Relaxed point defects in ScSiTeSe2 (P-1)

Each is one defect in a periodic cell, named by the atoms that it adds and removes. Nearby atoms may have rearranged, and its site needn't be the most stable one. Unless it was free, the lattice is the bulk crystal's, which may come from another functional.

Sc in place of one Te atom (Sc11Se20Si10Te9, charge +2, atomic moments summing to 0.6 μB), loosely relaxed in r2SCAN+rVV10:
50
Lattice="0.1657 -7.8131 -6.9162 10.065 -5.7309 0 -3.5545 -9.3809 6.9173" pbc="T T T"
Sc 6.914 -11.612 -6.857
Si 0.496 -7.707 -5.5
Se 2.36 -11.609 -5.281
Se 9.078 -11.601 -5.258
Se 5.509 -9.759 -5.258
Se 9.193 -15.419 -5.231
Te 5.828 -13.597 -4.962
Sc 2.991 -6.566 -4.095
Te 7.7 -17.203 -1.967
Te 4.404 -11.483 -1.94
Te 1.038 -5.763 -1.945
Se 1.229 -13.328 -1.842
Se 4.468 -7.685 -1.849
Se 4.45 -15.297 -1.714
Se 7.878 -13.434 -1.689
Se 1.129 -9.55 -1.696
Se 7.89 -9.551 -1.677
Si 3.349 -17.229 -1.164
Si 0.011 -11.485 -1.188
Si 6.79 -11.493 -1.133
Si 3.425 -5.773 -1.101
Sc -0.044 -15.121 -0.407
Sc 6.588 -19.196 -0.058
Sc 6.629 -15.252 -0.024
Sc 3.344 -13.448 -0.045
Sc 3.316 -9.524 -0.024
Sc -0.067 -7.792 0.033
Sc -0.027 -3.72 0.046
Sc 6.82 -7.739 0.068
Si 3.138 -17.271 1.096
Si -0.07 -11.499 1.092
Si 6.587 -11.477 1.118
Si 3.289 -5.77 1.165
Se 1.91 -15.345 1.599
Se -1.219 -13.521 1.559
Se 5.478 -13.419 1.669
Se -1.265 -9.641 1.688
Se 5.478 -9.536 1.655
Se 2.153 -7.69 1.678
Te 5.511 -17.208 1.904
Te 2.283 -11.513 1.909
Te -1.088 -5.78 1.906
Te 0.819 -9.461 4.887
Te 4.293 -15.135 5.123
Se 1.035 -13.304 5.109
Se -2.467 -7.456 5.128
Se 4.277 -11.353 5.205
Se -2.389 -11.32 5.262
Si 6.671 -15.105 6.021
Sc -0.152 -11.56 6.689

Sc in place of one Se atom (Sc11Se19Si10Te10, charge +1), loosely relaxed in r2SCAN+rVV10:
50
Lattice="0.1657 -7.8131 -6.9162 10.065 -5.7309 0 -3.5545 -9.3809 6.9173" pbc="T T T"
Sc 3.449 -9.736 -6.786
Si 9.789 -13.224 -5.403
Se 5.895 -9.881 -5.233
Te 5.903 -13.545 -5.147
Se 2.345 -11.604 -5.119
Te 2.351 -7.748 -4.968
Sc 7.897 -11.537 -3.981
Te 7.803 -17.16 -1.995
Te 4.406 -11.512 -1.938
Te 1.043 -5.692 -1.898
Se 7.928 -13.404 -1.791
Se 7.909 -9.648 -1.821
Se 4.541 -15.301 -1.679
Se 1.186 -13.449 -1.671
Se 1.203 -9.551 -1.714
Se 4.526 -7.652 -1.739
Si 3.454 -5.713 -1.173
Si 3.445 -17.239 -1.122
Si 0.114 -11.497 -1.15
Si 6.754 -11.53 -1.096
Sc 6.8 -19.12 -0.152
Sc 6.749 -7.752 -0.109
Sc 6.719 -15.246 -0.013
Sc 3.34 -13.506 0.022
Sc 3.378 -9.486 -0.033
Sc 0.076 -7.728 0
Sc -0.018 -15.262 0.074
Sc 0.02 -3.716 0.064
Si -0.076 -11.461 1.106
Si 3.248 -5.665 1.103
Si 3.362 -17.233 1.152
Si 6.661 -11.491 1.169
Se -1.177 -9.514 1.645
Se 5.532 -9.544 1.619
Se 8.788 -7.692 1.581
Se 2.21 -15.345 1.736
Se -1.19 -13.386 1.69
Se 5.552 -13.44 1.673
Se 2.248 -7.644 1.69
Te 5.741 -17.345 1.942
Te 2.306 -11.469 1.901
Te -1.024 -5.777 1.923
Te 4.273 -15.158 4.928
Se 4.435 -11.307 5.148
Te 0.886 -9.411 5.056
Se 0.845 -13.092 5.161
Se -2.353 -7.497 5.294
Se -2.421 -11.192 5.473
Si 6.49 -14.996 6.155
Sc 3.085 -13.136 6.567

Sc in place of one Se atom (Sc11Se19Si10Te10, charge +3), relaxed in r2SCAN+rVV10:
50
Lattice="0.1657 -7.8131 -6.9162 10.065 -5.7309 0 -3.5545 -9.3809 6.9173" pbc="T T T"
Si 0.253 -7.767 -5.839
Se 9.339 -11.411 -5.331
Se 9.136 -15.37 -5.249
Se 2.402 -11.598 -5.22
Se 5.787 -9.802 -5.226
Te 5.932 -13.54 -5.009
Te 2.606 -7.745 -5.044
Te 7.78 -17.077 -2.074
Te 4.443 -11.43 -1.952
Se 4.479 -15.241 -1.785
Se 8.02 -13.342 -1.767
Se 8.048 -9.524 -1.758
Te 1.188 -5.835 -1.843
Se 1.131 -13.373 -1.676
Se 4.584 -7.749 -1.698
Se 1.083 -9.679 -1.483
Si 3.454 -17.204 -1.262
Si 6.851 -11.455 -1.203
Si 3.62 -5.79 -1.084
Si -0.082 -11.586 -0.849
Sc 6.658 -19.071 -0.413
Sc 0.143 -15.364 -0.229
Sc 6.713 -15.065 -0.18
Sc 3.391 -20.948 -0.041
Sc 3.326 -13.416 -0.041
Sc 6.751 -7.719 -0.032
Sc 3.48 -2.057 0.017
Sc 3.311 -9.552 0.069
Sc -0.014 -7.816 0.125
Sc 0.02 -3.764 0.121
Si 3.169 -17.24 0.997
Si 6.66 -11.421 1.066
Si 3.349 -5.732 1.171
Si -0.517 -11.754 1.443
Se 2.167 -15.298 1.626
Se 5.518 -13.337 1.594
Te 5.634 -17.091 1.676
Se -1.336 -9.546 1.672
Se 5.543 -9.516 1.66
Se 2.221 -7.644 1.728
Te 2.068 -11.616 1.906
Te -1.042 -5.735 1.937
Sc -2.877 -13.089 3.26
Te 4.245 -15.093 4.916
Te 0.9 -9.481 4.86
Se 4.335 -11.351 5.037
Se -2.267 -7.44 5.098
Se 1.061 -13.21 5.196
Se -2.327 -11.316 5.243
Si 6.594 -15.022 5.708

Sc in place of one Se atom (Sc11Se19Si10Te10, charge +5), relaxed in r2SCAN+rVV10:
50
Lattice="0.1657 -7.8131 -6.9162 10.065 -5.7309 0 -3.5545 -9.3809 6.9173" pbc="T T T"
Si 0.25 -7.834 -5.783
Se 2.432 -11.602 -5.203
Se 9.226 -11.534 -5.228
Se 5.766 -9.766 -5.242
Se 9.135 -15.422 -5.141
Te 2.633 -7.695 -5.083
Te 5.935 -13.494 -4.968
Sc 10.002 -9.595 -3.325
Se 1.303 -13.473 -1.99
Te 4.472 -11.421 -2.021
Se 4.681 -15.345 -1.808
Se 8.016 -13.4 -1.751
Se 1.301 -9.46 -1.8
Te 1.214 -5.836 -1.793
Se 4.695 -7.653 -1.744
Se 7.971 -9.546 -1.649
Te -1.861 -11.43 -1.467
Si 3.526 -17.24 -1.271
Si 6.82 -11.544 -1.172
Si 3.668 -5.727 -1.104
Si 0.711 -11.501 -1.038
Sc 0.172 -15.389 -0.339
Sc 6.671 -19.201 -0.154
Sc 3.387 -13.524 -0.244
Sc 3.363 -20.925 -0.052
Sc 3.451 -9.408 -0.098
Sc 6.711 -14.958 0.003
Sc 3.457 -2.033 -0.005
Sc 0.026 -7.809 0.106
Sc 6.776 -7.643 0.075
Sc 0.05 -3.777 0.234
Si 3.141 -17.208 0.967
Si 6.602 -11.419 1.092
Si -1.206 -11.666 1.23
Si 3.38 -5.725 1.153
Te 1.586 -11.651 1.368
Se 2.148 -15.235 1.526
Se 5.351 -13.269 1.635
Te 5.572 -17.055 1.746
Se 5.525 -9.494 1.676
Se 2.259 -7.668 1.666
Se -1.377 -9.434 1.817
Te -1.099 -5.784 1.96
Te 0.985 -9.515 4.779
Te 4.233 -15.107 4.951
Se 1.07 -13.151 5.143
Se 4.468 -11.363 5.106
Se -2.379 -11.375 5.232
Se -2.307 -7.455 5.171
Si 6.575 -15.079 5.757

Sc in place of one Se atom (Sc11Se19Si10Te10, charge -1), loosely relaxed in r2SCAN+rVV10:
50
Lattice="0.1657 -7.8131 -6.9162 10.065 -5.7309 0 -3.5545 -9.3809 6.9173" pbc="T T T"
Sc 3.448 -9.759 -6.744
Si 9.808 -13.212 -5.361
Se 8.945 -15.467 -5.286
Se 2.292 -11.634 -5.154
Te 5.85 -13.546 -5.068
Se 5.905 -9.834 -5.111
Te 2.401 -7.779 -4.954
Sc 8.378 -11.481 -3.627
Te 7.782 -17.239 -2.015
Te 4.206 -11.521 -1.959
Te 1.021 -5.655 -1.893
Se 7.985 -13.599 -1.769
Se 7.973 -9.429 -1.76
Se 4.519 -7.658 -1.759
Se 4.525 -15.329 -1.699
Se 1.132 -13.491 -1.667
Se 1.173 -9.578 -1.75
Si 6.691 -11.533 -1.544
Si 0.088 -11.516 -1.16
Si 3.472 -5.726 -1.167
Si 3.443 -17.241 -1.074
Sc 6.795 -19.108 -0.109
Sc 6.761 -15.234 -0.067
Sc 3.346 -9.501 -0.059
Sc 0.022 -7.742 -0.058
Sc 6.751 -7.713 -0.091
Sc 3.34 -13.502 -0.014
Sc -0.041 -3.676 0.044
Sc -0.017 -15.287 0.112
Si 6.639 -11.494 0.778
Si -0.072 -11.456 1.105
Si 3.235 -5.705 1.115
Si 3.342 -17.225 1.196
Se 5.575 -13.397 1.544
Se 5.543 -9.598 1.496
Se -1.18 -13.385 1.708
Se -1.174 -9.528 1.661
Se 2.195 -7.685 1.653
Se 2.225 -15.304 1.754
Te -1.125 -5.777 1.775
Te 5.742 -17.302 1.945
Te 2.301 -11.484 1.912
Te 4.274 -15.06 4.984
Te 0.893 -9.433 5.091
Se 0.916 -13.116 5.241
Se 4.406 -11.335 5.235
Se -2.349 -7.484 5.336
Se -2.391 -11.163 5.485
Si 6.499 -14.986 6.195
Sc 3.101 -13.139 6.779

Sc in place of one Se atom (Sc11Se19Si10Te10, charge -3), loosely relaxed in r2SCAN+rVV10:
50
Lattice="0.1657 -7.8131 -6.9162 10.065 -5.7309 0 -3.5545 -9.3809 6.9173" pbc="T T T"
Si 0.032 -7.759 -5.868
Se 9.095 -15.459 -5.279
Se 8.978 -11.596 -5.294
Se 5.61 -9.862 -5.276
Te 5.764 -13.57 -5.18
Te 2.415 -7.624 -5.042
Te 0.886 -5.714 -1.997
Te 4.377 -11.555 -1.92
Te 7.788 -17.164 -1.848
Se 7.834 -13.466 -1.667
Se 1.192 -13.307 -1.703
Se 7.867 -9.597 -1.727
Se 4.669 -7.936 -1.743
Se 4.474 -18.963 -1.558
Se 1.126 -9.629 -1.571
Si 3.539 -5.893 -1.634
Se 4.505 -15.25 -1.435
Si 6.753 -11.521 -1.121
Si 0.017 -11.551 -0.797
Si 3.415 -17.105 -0.625
Sc -0.07 -15.136 -0.224
Sc 6.646 -19.165 -0.065
Sc 6.707 -7.77 -0.054
Sc -0.002 -3.726 -0.083
Sc 3.358 -9.511 -0.017
Sc -0.012 -7.764 -0.036
Sc 6.74 -15.241 0.149
Sc 3.279 -13.363 0.129
Si 3.306 -5.722 0.682
Si 6.628 -11.458 1.149
Se 2.227 -3.83 1.442
Si -0.231 -11.756 1.495
Se 2.223 -7.561 1.528
Si 3.211 -17.149 1.741
Se 1.719 -14.939 1.7
Se -1.103 -9.5 1.684
Se 5.554 -9.521 1.71
Se 5.539 -13.376 1.778
Te 5.922 -17.345 1.949
Te 2.349 -11.325 1.917
Te -1.026 -5.709 1.863
Sc -0.567 -14.098 2.996
Te 4.166 -15.124 4.934
Se 1.01 -12.982 5.124
Te 1.005 -9.266 5.063
Se -2.445 -7.402 5.123
Se -2.338 -11.247 5.215
Si 6.553 -15.071 5.699
Sc 3.075 -13.081 6.826
Sc -0.129 -11.276 6.856

Sc in place of one Se atom (Sc11Se19Si10Te10, charge +2, atomic moments summing to 0.6 μB), loosely relaxed in r2SCAN+rVV10:
50
Lattice="0.1657 -7.8131 -6.9162 10.065 -5.7309 0 -3.5545 -9.3809 6.9173" pbc="T T T"
Si 0.22 -7.778 -5.868
Se 9.129 -15.39 -5.265
Se 2.373 -11.591 -5.252
Se 9.267 -11.472 -5.315
Se 5.755 -9.797 -5.242
Te 2.572 -7.747 -5.052
Te 5.907 -13.529 -5.025
Te 7.793 -17.1 -2.028
Te 4.416 -11.441 -1.934
Te 1.158 -5.812 -1.896
Se 4.482 -15.243 -1.751
Se 7.977 -13.342 -1.75
Se 7.968 -9.526 -1.735
Se 4.575 -7.74 -1.694
Se 1.14 -13.371 -1.643
Se 1.1 -9.659 -1.489
Si 3.454 -17.202 -1.225
Si 6.815 -11.453 -1.171
Si 3.572 -5.791 -1.102
Si -0.057 -11.567 -0.825
Sc 6.671 -19.114 -0.342
Sc 0.112 -15.342 -0.203
Sc 6.721 -15.101 -0.134
Sc 3.395 -20.938 -0.046
Sc 3.336 -13.416 -0.004
Sc 6.74 -7.728 -0.026
Sc -0.003 -3.758 0.047
Sc 3.449 -2.042 -0.014
Sc 3.311 -9.542 0.075
Sc -0.023 -7.797 0.093
Si 3.17 -17.232 1.034
Si 6.645 -11.433 1.094
Si 3.329 -5.721 1.152
Si -0.425 -11.73 1.464
Se 2.144 -15.291 1.648
Se 5.528 -13.36 1.636
Te 5.629 -17.124 1.703
Se -1.301 -9.526 1.669
Se 5.54 -9.515 1.681
Se 2.204 -7.63 1.718
Te 2.156 -11.566 1.92
Te -1.04 -5.717 1.917
Sc -2.525 -13.088 2.985
Te 4.252 -15.101 4.924
Te 0.9 -9.453 4.88
Se 4.339 -11.337 5.069
Se -2.272 -7.448 5.098
Se 1.044 -13.219 5.192
Se -2.328 -11.346 5.186
Si 6.619 -15.058 5.682

Sc in place of one Se atom (Sc11Se19Si10Te10, charge +4, atomic moments summing to 0.6 μB), relaxed in r2SCAN+rVV10:
50
Lattice="0.1657 -7.8131 -6.9162 10.065 -5.7309 0 -3.5545 -9.3809 6.9173" pbc="T T T"
Si 0.252 -7.806 -5.799
Se 9.265 -11.474 -5.307
Se 9.129 -15.393 -5.173
Se 2.427 -11.586 -5.192
Se 5.771 -9.76 -5.242
Te 5.93 -13.492 -4.968
Te 2.612 -7.717 -5.041
Sc 9.96 -9.622 -3.331
Te 7.887 -17.112 -1.995
Te 4.449 -11.424 -1.986
Se 4.553 -15.28 -1.809
Se 1.21 -13.407 -1.792
Se 8.034 -13.365 -1.78
Te 1.206 -5.829 -1.798
Se 1.22 -9.561 -1.666
Se 4.644 -7.679 -1.702
Se 7.958 -9.541 -1.645
Si 3.467 -17.208 -1.267
Si 6.805 -11.548 -1.169
Si 3.654 -5.729 -1.088
Si 0.186 -11.502 -1.048
Sc 6.72 -19.096 -0.292
Sc 0.129 -15.328 -0.238
Sc 6.747 -15.068 -0.152
Sc 3.375 -20.911 -0.053
Sc 3.378 -13.463 -0.115
Sc 3.401 -9.476 -0.002
Sc 3.449 -2.021 -0.001
Sc 0.036 -7.824 0.103
Sc 6.75 -7.64 0.066
Sc 0.051 -3.77 0.226
Si 3.175 -17.201 0.99
Si 6.648 -11.447 1.101
Si -0.564 -11.789 1.197
Si 3.366 -5.716 1.168
Se 2.164 -15.252 1.594
Se 5.495 -13.358 1.614
Se -1.281 -9.596 1.63
Te 5.634 -17.071 1.698
Te 1.987 -11.57 1.697
Se 5.559 -9.522 1.682
Se 2.257 -7.648 1.703
Te -1.053 -5.8 1.948
Te 0.908 -9.464 4.841
Te 4.235 -15.1 4.954
Se 4.404 -11.335 5.083
Se -2.292 -7.465 5.139
Se 1.064 -13.153 5.168
Se -2.395 -11.382 5.223
Si 6.586 -15.073 5.744

Sc in place of one Se atom (Sc11Se19Si10Te10, charge -2, atomic moments summing to 0.5 μB), loosely relaxed in r2SCAN+rVV10:
50
Lattice="0.1657 -7.8131 -6.9162 10.065 -5.7309 0 -3.5545 -9.3809 6.9173" pbc="T T T"
Si 0.031 -7.755 -5.863
Se 9.097 -15.457 -5.274
Se 8.973 -11.594 -5.285
Se 5.6 -9.88 -5.271
Te 5.767 -13.579 -5.159
Te 2.423 -7.632 -5.049
Te 0.898 -5.708 -1.998
Te 4.387 -11.539 -1.921
Te 7.793 -17.172 -1.841
Se 7.833 -13.465 -1.663
Se 1.201 -13.306 -1.718
Se 7.877 -9.592 -1.728
Se 4.668 -7.922 -1.736
Se 4.452 -18.975 -1.586
Se 1.12 -9.628 -1.585
Si 3.534 -5.89 -1.593
Se 4.491 -15.259 -1.428
Si 6.763 -11.514 -1.123
Si 0.032 -11.539 -0.818
Si 3.404 -17.123 -0.635
Sc -0.063 -15.143 -0.244
Sc 6.585 -19.173 -0.077
Sc 6.718 -7.755 -0.051
Sc 0.002 -3.72 -0.073
Sc 3.363 -9.492 -0.019
Sc -0.014 -7.748 -0.035
Sc 6.732 -15.245 0.147
Sc 3.292 -13.357 0.117
Si 3.305 -5.72 0.718
Si 6.627 -11.453 1.143
Si -0.19 -11.715 1.482
Se 2.214 -7.568 1.534
Se 2.218 -3.825 1.458
Si 3.208 -17.179 1.728
Se 1.733 -14.944 1.676
Se -1.101 -9.501 1.692
Se 5.552 -9.52 1.712
Se 5.538 -13.369 1.776
Te 5.906 -17.341 1.948
Te 2.344 -11.319 1.934
Te -1.034 -5.708 1.872
Sc -0.525 -14.122 2.997
Te 4.174 -15.111 4.928
Se 1.005 -13.007 5.115
Te 0.991 -9.282 5.056
Se -2.451 -7.391 5.118
Se -2.347 -11.248 5.208
Si 6.556 -15.067 5.705
Sc 3.078 -13.097 6.838
Sc -0.133 -11.287 6.858

Si in place of one Sc atom (Sc9Se20Si11Te10, charge -1), relaxed in r2SCAN+rVV10:
50
Lattice="0.1657 -7.8131 -6.9162 10.065 -5.7309 0 -3.5545 -9.3809 6.9173" pbc="T T T"
Si 0.072 -7.784 -5.805
Se 9.07 -15.478 -5.249
Se 2.336 -11.605 -5.233
Se 9.012 -11.631 -5.214
Se 5.713 -9.738 -5.24
Te 5.825 -13.543 -5.004
Te 2.462 -7.819 -5.015
Te 7.756 -17.191 -1.88
Te 4.405 -11.458 -1.903
Te 1.057 -5.738 -1.927
Se 4.52 -15.276 -1.678
Se 1.189 -13.383 -1.679
Se 7.89 -13.393 -1.681
Se 1.179 -9.532 -1.66
Se 7.886 -9.537 -1.69
Se 4.549 -7.676 -1.677
Si 3.426 -17.234 -1.148
Si 0.064 -11.47 -1.095
Si 6.79 -11.465 -1.12
Si 3.438 -5.743 -1.132
Sc 3.369 -20.936 -0.009
Si 6.685 -19.102 0.012
Sc -0.071 -15.187 -0.02
Sc 6.704 -15.217 0.005
Sc 3.349 -13.461 0.021
Sc 3.343 -9.485 0.028
Sc -0.002 -7.712 0.007
Sc 6.722 -7.711 -0.003
Sc 0.01 -3.742 -0.014
Sc 3.376 -1.982 -0.015
Si 3.273 -17.193 1.109
Si 6.623 -11.445 1.138
Si 3.279 -5.722 1.128
Si -0.084 -11.476 1.162
Se 2.137 -15.277 1.665
Se -1.194 -13.375 1.698
Se 5.535 -13.381 1.696
Se -1.184 -9.523 1.69
Se 5.531 -9.51 1.699
Se 2.171 -7.649 1.697
Te 5.649 -17.19 1.905
Te -1.059 -5.724 1.92
Te 2.318 -11.475 1.962
Te 4.234 -15.123 4.985
Te 0.871 -9.364 5
Se 0.988 -13.2 5.222
Se -2.35 -11.329 5.234
Se 4.36 -11.332 5.201
Se -2.338 -7.483 5.175
Si 6.627 -15.098 5.772

Si in place of one Te atom (Sc10Se20Si11Te9, charge +2), relaxed in r2SCAN+rVV10:
50
Lattice="0.1657 -7.8131 -6.9162 10.065 -5.7309 0 -3.5545 -9.3809 6.9173" pbc="T T T"
Si 1.982 -8.073 -5.737
Si -0.2 -7.796 -5.41
Se 2.336 -11.481 -5.299
Se 5.557 -9.679 -5.254
Se 8.974 -15.571 -5.115
Se 8.983 -11.493 -5.093
Te 5.805 -13.524 -4.938
Te 7.755 -17.201 -1.919
Te 4.402 -11.435 -1.908
Te 1.092 -5.737 -1.939
Se 1.279 -13.311 -1.797
Se 4.525 -15.263 -1.694
Se 7.899 -13.394 -1.666
Se 1.172 -9.495 -1.716
Se 7.862 -9.522 -1.659
Se 4.563 -7.679 -1.708
Si 3.435 -17.206 -1.16
Si 0.084 -11.433 -1.159
Si 6.781 -11.47 -1.099
Si 3.466 -5.756 -1.131
Sc 0.126 -15.046 -0.216
Sc 6.698 -19.14 0.01
Sc 6.691 -15.214 0.008
Sc 3.407 -13.434 0.017
Sc 3.325 -9.455 0.006
Sc -0.008 -7.723 0.02
Sc -0.022 -3.795 -0.019
Sc 3.316 -20.91 0.082
Sc 6.644 -7.755 0.059
Si 3.189 -17.18 1.097
Si -0.073 -11.477 1.108
Si 3.291 -5.671 1.134
Si 6.6 -11.463 1.161
Se -1.16 -13.462 1.623
Se 2.057 -15.255 1.653
Se 5.53 -13.417 1.731
Se -1.211 -9.569 1.688
Se 5.465 -9.55 1.736
Se 2.165 -7.593 1.706
Te 5.567 -17.204 1.936
Te 2.289 -11.455 1.918
Te -1.071 -5.755 1.941
Te 0.901 -9.346 4.895
Se 1.12 -13.281 5.126
Se -2.366 -11.399 5.158
Se 4.368 -11.344 5.247
Te 4.407 -15.117 5.259
Se -2.338 -7.478 5.288
Si -3.238 -9.461 5.994
Sc -0.085 -11.481 6.658

Si in place of one Te atom (Sc10Se20Si11Te9, charge +4), relaxed in r2SCAN+rVV10:
50
Lattice="0.1657 -7.8131 -6.9162 10.065 -5.7309 0 -3.5545 -9.3809 6.9173" pbc="T T T"
Si 9.43 -13.574 -6.406
Se 2.368 -11.453 -5.285
Se 9.042 -15.464 -5.221
Se 9.089 -11.64 -5.246
Se 5.619 -9.681 -5.127
Te 5.856 -13.512 -4.917
Te 7.798 -17.209 -1.855
Te 1.087 -5.739 -1.887
Te 4.411 -11.479 -1.739
Se 4.525 -15.183 -1.583
Se 7.956 -13.394 -1.552
Se 1.248 -13.284 -1.561
Se 7.848 -9.589 -1.578
Se 4.549 -7.726 -1.597
Se 1.157 -9.489 -1.527
Si 3.471 -5.773 -1.064
Si 3.51 -17.15 -1.032
Si 6.783 -11.522 -0.941
Si 0.062 -11.393 -0.935
Si -1.975 -17.238 -0.169
Sc 0.152 -15.142 -0.069
Sc 6.748 -19.231 -0.012
Sc 6.727 -15.221 -0.041
Sc -0.015 -3.788 0.036
Sc 3.334 -20.838 0.136
Sc 0.066 -7.629 0.126
Sc 3.351 -13.413 0.184
Sc 3.315 -9.47 0.153
Sc 6.632 -7.858 0.164
Si 3.15 -17.137 1.219
Si 3.31 -5.645 1.191
Si -0.123 -11.583 1.345
Si 6.736 -11.424 1.351
Se -1.226 -13.575 1.723
Se 2.063 -15.241 1.835
Se 2.216 -7.569 1.828
Se 5.675 -13.484 1.909
Se -1.321 -9.605 1.923
Se 5.477 -9.593 1.905
Te 5.601 -17.204 2.014
Te 2.264 -11.462 2.109
Te -0.95 -5.696 2.102
Si 6.66 -15.218 3.631
Te 0.998 -9.332 5.003
Te 4.366 -15.135 5.223
Se 1.089 -13.251 5.238
Se -2.32 -11.205 5.2
Se -2.29 -7.631 5.207
Se 4.404 -11.288 5.316
Sc -0.01 -11.436 6.814

Si in place of one Te atom (Sc10Se20Si11Te9, charge -2), relaxed in r2SCAN+rVV10:
50
Lattice="0.1657 -7.8131 -6.9162 10.065 -5.7309 0 -3.5545 -9.3809 6.9173" pbc="T T T"
Sc 3.449 -9.682 -6.826
Si 0.318 -7.802 -5.698
Se 9.041 -15.451 -5.318
Se 9.031 -11.647 -5.282
Se 2.303 -11.589 -5.201
Se 5.726 -9.747 -5.224
Si 2.504 -7.793 -5.173
Te 5.791 -13.561 -5.01
Te 7.742 -17.202 -1.907
Te 4.386 -11.476 -1.925
Te 1.048 -5.745 -1.947
Se 4.512 -15.283 -1.675
Se 1.15 -13.423 -1.683
Se 7.874 -13.405 -1.696
Se 1.153 -9.552 -1.701
Se 7.874 -9.55 -1.716
Se 4.517 -7.655 -1.704
Si 3.402 -17.225 -1.129
Si 0.067 -11.497 -1.128
Si 6.771 -11.468 -1.148
Si 3.428 -5.712 -1.149
Sc 3.313 -20.947 -0.014
Sc 6.695 -19.248 0.025
Sc 6.679 -15.228 -0.001
Sc 3.294 -13.476 -0.001
Sc 3.338 -9.469 -0.023
Sc -0.011 -7.714 -0.021
Sc 6.727 -7.691 -0.034
Sc 0.003 -3.706 -0.019
Sc -0.088 -15.331 0.097
Si 3.251 -17.198 1.134
Si -0.116 -11.477 1.132
Si 6.615 -11.457 1.11
Si 3.243 -5.692 1.112
Se 2.176 -15.261 1.704
Se -1.193 -13.408 1.723
Se 5.512 -13.382 1.669
Se -1.211 -9.522 1.667
Se 5.505 -9.529 1.66
Se 2.157 -7.654 1.657
Te 5.644 -17.202 1.909
Te 2.278 -11.464 1.908
Te -1.068 -5.728 1.894
Te 4.214 -15.105 5.014
Te 0.879 -9.384 4.983
Se 0.95 -13.156 5.246
Se -2.37 -11.325 5.202
Se 4.364 -11.326 5.224
Se -2.373 -7.449 5.204
Si 6.634 -15.119 5.871

Si in place of one Te atom (Sc10Se20Si11Te9, charge +1, atomic moments summing to 0.5 μB), relaxed in r2SCAN+rVV10:
50
Lattice="0.1657 -7.8131 -6.9162 10.065 -5.7309 0 -3.5545 -9.3809 6.9173" pbc="T T T"
Si 2.114 -7.845 -5.707
Si -0.088 -7.814 -5.409
Se 2.343 -11.543 -5.282
Se 5.583 -9.69 -5.245
Se 8.989 -15.55 -5.141
Se 8.992 -11.535 -5.126
Te 5.794 -13.541 -4.954
Te 7.751 -17.197 -1.916
Te 4.401 -11.452 -1.911
Te 1.084 -5.739 -1.937
Se 1.237 -13.344 -1.772
Se 4.519 -15.273 -1.696
Se 7.891 -13.399 -1.669
Se 1.162 -9.508 -1.707
Se 7.868 -9.525 -1.658
Se 4.563 -7.687 -1.702
Si 3.42 -17.209 -1.152
Si 0.079 -11.454 -1.154
Si 6.778 -11.471 -1.109
Si 3.462 -5.762 -1.133
Sc 0.051 -15.122 -0.166
Sc 6.696 -19.158 0.007
Sc 6.68 -15.221 0.005
Sc 3.37 -13.45 0.004
Sc 3.323 -9.476 0.003
Sc -0.01 -7.721 0.015
Sc -0.003 -3.773 -0.015
Sc 3.313 -20.925 0.069
Sc 6.664 -7.736 0.052
Si 3.196 -17.181 1.101
Si -0.087 -11.478 1.109
Si 6.6 -11.466 1.15
Si 3.272 -5.697 1.126
Se -1.176 -13.444 1.643
Se 2.066 -15.264 1.66
Se 5.515 -13.413 1.71
Se -1.216 -9.562 1.68
Se 5.475 -9.548 1.72
Se 2.166 -7.627 1.69
Te 5.574 -17.204 1.928
Te 2.284 -11.476 1.912
Te -1.071 -5.74 1.927
Te 0.894 -9.373 4.906
Te 4.425 -15.109 5.249
Se 1.082 -13.266 5.16
Se -2.354 -11.361 5.179
Se -2.358 -7.43 5.198
Se 4.356 -11.344 5.251
Si -3.198 -9.397 6.003
Sc -0.13 -11.449 6.731

Si in place of one Te atom (Sc10Se20Si11Te9, charge +3, atomic moments summing to 0.6 μB), loosely relaxed in r2SCAN+rVV10:
50
Lattice="0.1657 -7.8131 -6.9162 10.065 -5.7309 0 -3.5545 -9.3809 6.9173" pbc="T T T"
Si 9.447 -13.561 -6.376
Se 9.024 -15.459 -5.202
Se 9.065 -11.626 -5.222
Se 2.364 -11.47 -5.238
Se 5.609 -9.671 -5.13
Te 5.841 -13.516 -4.908
Te 7.799 -17.215 -1.853
Te 1.074 -5.732 -1.868
Te 4.418 -11.471 -1.766
Se 4.543 -15.213 -1.6
Se 7.951 -13.389 -1.564
Se 1.261 -13.317 -1.61
Se 7.864 -9.571 -1.58
Se 4.535 -7.71 -1.593
Se 1.167 -9.5 -1.548
Si 3.458 -5.76 -1.052
Si 3.504 -17.168 -1.044
Si 6.791 -11.502 -0.966
Si 0.085 -11.426 -0.981
Si -1.964 -17.219 -0.119
Sc 0.142 -15.151 -0.077
Sc 6.759 -19.224 0.025
Sc 6.736 -15.219 -0.028
Sc 3.324 -20.84 0.141
Sc 3.366 -13.427 0.143
Sc 3.324 -9.47 0.139
Sc 0.053 -7.66 0.128
Sc -0.016 -3.781 0.071
Sc 6.636 -7.837 0.159
Si 3.164 -17.145 1.209
Si 3.298 -5.648 1.204
Si -0.089 -11.572 1.29
Si 6.702 -11.422 1.314
Se -1.191 -13.544 1.74
Se 2.083 -15.243 1.819
Se 2.209 -7.582 1.818
Se 5.624 -13.448 1.853
Se -1.259 -9.605 1.85
Se 5.471 -9.578 1.889
Te 5.608 -17.218 2.005
Te 2.288 -11.474 2.077
Te -0.988 -5.72 2.092
Si 6.66 -15.228 3.668
Te 0.993 -9.352 4.992
Se 1.071 -13.242 5.246
Te 4.339 -15.13 5.282
Se 4.412 -11.3 5.319
Se -2.317 -11.235 5.279
Se -2.28 -7.574 5.29
Sc -0.044 -11.431 6.823
